Relaxed structures: Fm-3m Pt(110) on Pnma Ir2Si(100)

6 cells of Pt(110) on 2 of Ir2Si(100), with [001] along [001]; the film is strained by −2.9% and −4.7% in the plane and +7.2% along its normal. The learned potential PET-MAD placed the film on the substrate, for up to three pairs of terminations. DFT then relaxed up to 6 Å on each side of the interface, with the rest of the substrate held and the rest of the film rigid, and the same atoms of each slab alone.

The interface (Ir40Pt54Si20), relaxed in r2SCAN+rVV10:
114
Lattice="0 7.6457 0 -7.9528 0 0 0 0 38.4" pbc="T T F"
Ir -6.957 0.569 6.548
Ir -2.981 0.569 6.548
Si -6.956 2.973 6.603
Si -2.98 2.973 6.603
Si -4.97 6.789 6.91
Si -0.993 6.789 6.91
Ir -4.967 4.246 7.235
Ir -0.991 4.246 7.235
Ir -4.967 1.667 8.014
Ir -0.991 1.667 8.014
Ir -6.956 5.964 8.129
Ir -2.98 5.964 8.129
Si -6.958 0.666 9.012
Si -2.982 0.666 9.012
Ir -6.958 3.304 9.037
Ir -2.981 3.304 9.037
Si -4.971 4.645 9.595
Si -0.994 4.645 9.595
Ir -4.97 7.104 9.798
Ir -0.994 7.104 9.798
Ir -4.968 2.278 10.61
Ir -0.992 2.278 10.61
Ir -6.958 5.41 10.819
Ir -2.982 5.41 10.819
Ir -6.959 0.564 11.521
Ir -2.982 0.564 11.521
Si -6.959 3.05 11.759
Si -2.982 3.05 11.759
Si -4.971 6.873 12.224
Si -0.994 6.873 12.224
Ir -4.971 4.387 12.461
Ir -0.994 4.387 12.461
Ir -4.971 1.534 13.183
Ir -0.994 1.534 13.183
Ir -6.968 6.144 13.438
Ir -2.973 6.145 13.438
Ir -6.962 3.233 14.149
Ir -2.979 3.233 14.147
Si -6.966 0.82 14.485
Si -2.975 0.819 14.482
Si -4.971 4.52 14.879
Si -0.994 4.529 14.913
Ir -4.972 7.093 15.112
Ir -0.993 7.1 15.161
Ir -4.968 2.184 15.761
Ir -0.997 2.241 15.831
Ir -6.959 5.365 15.97
Ir -2.984 5.364 15.971
Ir -2.987 0.506 16.849
Ir -6.954 0.514 16.853
Ir -4.975 4.227 17.448
Ir -0.995 4.395 17.54
Si -7.012 2.86 17.593
Si -2.93 2.862 17.569
Si -4.972 6.903 17.552
Si -0.995 6.869 17.703
Ir -4.963 1.706 18.381
Ir -0.999 1.536 18.468
Ir -6.853 5.872 18.573
Ir -3.093 5.87 18.573
Pt -7.619 3.576 19.863
Pt -2.357 3.569 19.851
Pt -4.984 7.402 20.029
Pt -4.99 3.735 20.055
Pt -7.67 7.594 20.238
Pt -2.3 7.599 20.236
Pt -6.297 1.805 21.504
Pt -3.676 1.806 21.501
Pt -1.01 1.898 21.548
Pt -1.01 5.508 21.489
Pt -6.345 5.561 21.477
Pt -3.625 5.558 21.472
Pt -7.633 3.711 23.032
Pt -4.986 3.694 22.965
Pt -2.34 3.711 23.032
Pt -7.637 7.508 23.03
Pt -4.986 7.497 22.981
Pt -2.336 7.507 23.028
Pt -6.311 1.784 24.488
Pt -3.662 1.784 24.487
Pt -1.011 1.782 24.505
Pt -6.305 5.601 24.488
Pt -3.668 5.601 24.487
Pt -1.011 5.61 24.509
Pt -7.638 3.695 25.984
Pt -4.987 3.695 25.984
Pt -2.336 3.695 25.984
Pt -7.638 7.518 25.984
Pt -4.987 7.518 25.984
Pt -2.336 7.518 25.984
Pt -6.312 1.784 27.473
Pt -3.661 1.784 27.473
Pt -1.01 1.784 27.473
Pt -6.312 5.607 27.473
Pt -3.661 5.607 27.473
Pt -1.01 5.607 27.473
Pt -7.636 3.697 28.98
Pt -4.985 3.697 28.98
Pt -2.334 3.697 28.98
Pt -7.636 7.52 28.98
Pt -4.985 7.52 28.98
Pt -2.334 7.52 28.98
Pt -6.309 1.785 30.513
Pt -3.658 1.785 30.513
Pt -1.007 1.785 30.513
Pt -6.309 5.608 30.513
Pt -3.658 5.608 30.513
Pt -1.007 5.608 30.513
Pt -7.63 3.696 31.861
Pt -4.979 3.696 31.861
Pt -2.328 3.696 31.861
Pt -7.63 7.519 31.861
Pt -4.979 7.519 31.861
Pt -2.328 7.519 31.861

The strained slab of Fm-3m Pt(110) alone (Pt54), relaxed in r2SCAN+rVV10:
54
Lattice="0 7.6457 0 -7.9528 0 0 0 0 25.6" pbc="T T F"
Pt -7.632 3.688 6.941
Pt -4.982 3.688 6.941
Pt -2.331 3.688 6.941
Pt -7.632 7.511 6.941
Pt -4.982 7.511 6.941
Pt -2.331 7.511 6.941
Pt -6.309 1.776 8.284
Pt -3.658 1.776 8.284
Pt -1.007 1.776 8.284
Pt -6.309 5.599 8.284
Pt -3.658 5.599 8.284
Pt -1.007 5.599 8.284
Pt -7.637 3.688 9.834
Pt -4.986 3.688 9.834
Pt -2.335 3.688 9.834
Pt -7.637 7.511 9.834
Pt -4.986 7.511 9.834
Pt -2.335 7.511 9.834
Pt -6.312 1.776 11.311
Pt -3.661 1.776 11.311
Pt -1.01 1.776 11.311
Pt -6.312 5.599 11.311
Pt -3.661 5.599 11.311
Pt -1.01 5.599 11.311
Pt -7.638 3.688 12.801
Pt -4.987 3.688 12.801
Pt -2.336 3.688 12.801
Pt -7.638 7.51 12.801
Pt -4.987 7.51 12.801
Pt -2.336 7.51 12.801
Pt -6.312 1.777 14.29
Pt -3.661 1.777 14.29
Pt -1.01 1.777 14.29
Pt -6.312 5.6 14.29
Pt -3.661 5.6 14.29
Pt -1.01 5.6 14.29
Pt -7.636 3.69 15.797
Pt -4.985 3.69 15.797
Pt -2.334 3.69 15.797
Pt -7.636 7.512 15.797
Pt -4.985 7.512 15.797
Pt -2.334 7.512 15.797
Pt -6.308 1.778 17.33
Pt -3.658 1.778 17.33
Pt -1.007 1.778 17.33
Pt -6.308 5.6 17.33
Pt -3.658 5.6 17.33
Pt -1.007 5.6 17.33
Pt -7.629 3.688 18.678
Pt -4.978 3.688 18.678
Pt -2.328 3.688 18.678
Pt -7.629 7.511 18.678
Pt -4.978 7.511 18.678
Pt -2.328 7.511 18.678

The interface (Ir40Pt54Si20), relaxed in r2SCAN+rVV10:
114
Lattice="0 7.6457 0 -7.9528 0 0 0 0 40.32" pbc="T T F"
Ir -4.964 2.052 7.172
Ir -0.987 2.052 7.172
Si -6.955 3.178 7.949
Si -2.979 3.178 7.949
Ir -6.955 0.497 8.109
Ir -2.978 0.497 8.109
Si -4.968 6.734 8.267
Si -0.992 6.734 8.267
Ir -4.968 4.365 8.695
Ir -0.992 4.365 8.695
Ir -4.967 1.531 9.648
Ir -0.991 1.531 9.648
Ir -6.956 5.991 9.739
Ir -2.979 5.991 9.739
Ir -6.958 3.302 10.474
Ir -2.982 3.302 10.474
Si -6.957 0.639 10.647
Si -2.981 0.639 10.647
Si -4.971 4.63 11.093
Si -0.994 4.63 11.093
Ir -4.971 7.058 11.431
Ir -0.994 7.058 11.431
Ir -4.969 2.298 12.161
Ir -0.993 2.298 12.161
Ir -6.958 5.354 12.387
Ir -2.982 5.354 12.387
Ir -6.959 0.564 13.101
Ir -2.982 0.564 13.101
Si -6.959 3.05 13.338
Si -2.982 3.05 13.338
Si -4.971 6.873 13.803
Si -0.994 6.873 13.803
Ir -4.971 4.387 14.041
Ir -0.994 4.387 14.041
Ir -4.971 1.509 14.751
Ir -0.995 1.533 14.76
Ir -6.951 6.094 14.987
Ir -2.991 6.094 14.986
Ir -6.949 3.231 15.729
Ir -2.993 3.23 15.729
Si -6.952 0.794 15.946
Si -2.991 0.795 15.951
Si -4.972 4.524 16.507
Si -0.994 4.495 16.46
Ir -0.997 7.067 16.607
Ir -4.971 7.046 16.663
Ir -4.973 2.248 17.403
Ir -0.995 2.231 17.425
Ir -6.998 5.37 17.58
Ir -2.946 5.366 17.58
Ir -7.002 0.437 18.27
Ir -2.939 0.438 18.276
Si -6.918 2.777 19.044
Si -3.024 2.777 19.023
Ir -4.975 4.41 19.086
Si -0.997 6.827 19.099
Ir -0.992 4.271 19.165
Si -4.973 7.027 19.254
Ir -6.942 6.004 20.211
Ir -3.003 5.989 20.21
Pt -3.619 0.921 20.772
Pt -6.354 0.955 20.764
Pt -6.311 3.63 21.298
Pt -3.607 3.597 21.268
Pt -1.004 7.574 21.383
Pt -0.988 3.73 21.647
Pt -4.978 6.227 22.105
Pt -7.535 5.701 22.817
Pt -2.42 5.692 22.814
Pt -7.637 1.798 22.946
Pt -2.311 1.8 22.94
Pt -4.974 1.853 22.901
Pt -6.29 3.819 24.281
Pt -3.66 3.817 24.283
Pt -6.28 7.534 24.256
Pt -3.671 7.531 24.25
Pt -1 7.512 24.342
Pt -0.999 3.756 24.407
Pt -4.976 1.839 25.749
Pt -4.975 5.665 25.722
Pt -7.619 1.796 25.819
Pt -2.333 1.795 25.818
Pt -7.617 5.654 25.801
Pt -2.334 5.654 25.8
Pt -6.302 3.732 27.285
Pt -3.651 3.732 27.285
Pt -1 3.732 27.285
Pt -6.302 7.555 27.285
Pt -3.651 7.555 27.285
Pt -1 7.555 27.285
Pt -7.627 1.821 28.774
Pt -4.976 1.821 28.774
Pt -2.325 1.821 28.774
Pt -7.627 5.644 28.774
Pt -4.976 5.644 28.774
Pt -2.325 5.644 28.774
Pt -6.3 3.734 30.28
Pt -3.649 3.734 30.28
Pt -0.998 3.734 30.28
Pt -6.3 7.557 30.28
Pt -3.649 7.557 30.28
Pt -0.998 7.557 30.28
Pt -7.623 1.822 31.814
Pt -4.973 1.822 31.814
Pt -2.322 1.822 31.814
Pt -7.623 5.644 31.814
Pt -4.973 5.644 31.814
Pt -2.322 5.644 31.814
Pt -6.293 3.733 33.161
Pt -3.643 3.733 33.161
Pt -0.992 3.733 33.161
Pt -6.293 7.556 33.161
Pt -3.643 7.556 33.161
Pt -0.992 7.556 33.161

The interface (Ir40Pt54Si20), relaxed in r2SCAN+rVV10:
114
Lattice="0 7.6457 0 -7.9528 0 0 0 0 40.32" pbc="T T F"
Ir -6.954 5.41 7.311
Ir -2.977 5.41 7.311
Si -4.969 6.745 7.611
Si -0.992 6.745 7.611
Ir -6.963 0.421 8.075
Ir -2.986 0.421 8.075
Si -6.954 2.892 8.064
Si -2.978 2.892 8.064
Ir -4.965 4.162 8.71
Ir -0.988 4.162 8.71
Ir -4.967 1.65 9.556
Ir -0.991 1.65 9.556
Ir -6.955 5.936 9.782
Ir -2.978 5.936 9.782
Si -6.957 0.639 10.533
Si -2.981 0.639 10.533
Ir -6.958 3.295 10.57
Ir -2.982 3.295 10.57
Si -4.97 4.69 11.042
Si -0.994 4.69 11.042
Ir -4.97 7.099 11.382
Ir -0.993 7.099 11.382
Ir -4.969 2.276 12.144
Ir -0.993 2.276 12.144
Ir -6.957 5.395 12.389
Ir -2.981 5.395 12.389
Ir -6.959 0.564 13.067
Ir -2.982 0.564 13.067
Si -6.959 3.05 13.304
Si -2.982 3.05 13.304
Si -4.971 6.873 13.77
Si -0.994 6.873 13.77
Ir -4.971 4.387 14.007
Ir -0.994 4.387 14.007
Ir -4.979 1.569 14.735
Ir -0.985 1.568 14.735
Ir -6.958 6.117 14.964
Ir -2.981 6.12 14.97
Ir -6.959 3.283 15.722
Ir -2.982 3.289 15.733
Si -2.982 0.808 15.833
Si -6.958 0.841 15.957
Si -4.994 4.568 16.465
Si -0.969 4.566 16.467
Ir -4.998 7.104 16.554
Ir -0.964 7.105 16.554
Ir -4.958 2.303 17.454
Ir -1.006 2.301 17.454
Ir -6.957 5.484 17.63
Ir -2.981 5.473 17.604
Ir -2.982 0.498 18.14
Ir -6.958 0.619 18.325
Si -2.981 3.166 18.541
Si -4.99 6.717 18.879
Si -0.974 6.715 18.88
Si -6.953 2.914 19.19
Ir -4.971 4.405 19.287
Ir -0.987 4.402 19.284
Ir -4.763 1.185 19.957
Ir -1.198 1.183 19.958
Pt -2.978 3.087 20.892
Pt -2.976 6.888 20.903
Pt -5.654 6.632 21.137
Pt -0.299 6.632 21.134
Pt -5.689 3.104 21.408
Pt -0.265 3.104 21.404
Pt -6.952 0.962 22.606
Pt -4.29 1.115 22.627
Pt -1.661 1.115 22.628
Pt -4.252 4.964 22.627
Pt -1.7 4.964 22.627
Pt -6.954 5.016 22.794
Pt -2.975 3.068 24.125
Pt -2.975 6.864 24.082
Pt -5.627 3.012 24.173
Pt -0.322 3.011 24.172
Pt -5.612 6.882 24.206
Pt -0.337 6.882 24.206
Pt -4.284 1.133 25.624
Pt -1.666 1.133 25.623
Pt -4.294 4.963 25.638
Pt -1.656 4.962 25.637
Pt -6.952 1.139 25.664
Pt -6.951 4.943 25.662
Pt -5.627 3.045 27.133
Pt -2.976 3.045 27.133
Pt -0.325 3.045 27.133
Pt -5.627 6.867 27.133
Pt -2.976 6.867 27.133
Pt -0.325 6.867 27.133
Pt -6.951 1.134 28.622
Pt -4.3 1.134 28.622
Pt -1.649 1.134 28.622
Pt -6.951 4.957 28.622
Pt -4.3 4.957 28.622
Pt -1.649 4.957 28.622
Pt -5.625 3.047 30.129
Pt -2.974 3.047 30.129
Pt -0.323 3.047 30.129
Pt -5.625 6.869 30.129
Pt -2.974 6.869 30.129
Pt -0.323 6.869 30.129
Pt -6.948 1.135 31.662
Pt -4.297 1.135 31.662
Pt -1.646 1.135 31.662
Pt -6.948 4.957 31.662
Pt -4.297 4.957 31.662
Pt -1.646 4.957 31.662
Pt -5.618 3.045 33.01
Pt -2.967 3.045 33.01
Pt -0.316 3.045 33.01
Pt -5.618 6.868 33.01
Pt -2.967 6.868 33.01
Pt -0.316 6.868 33.01
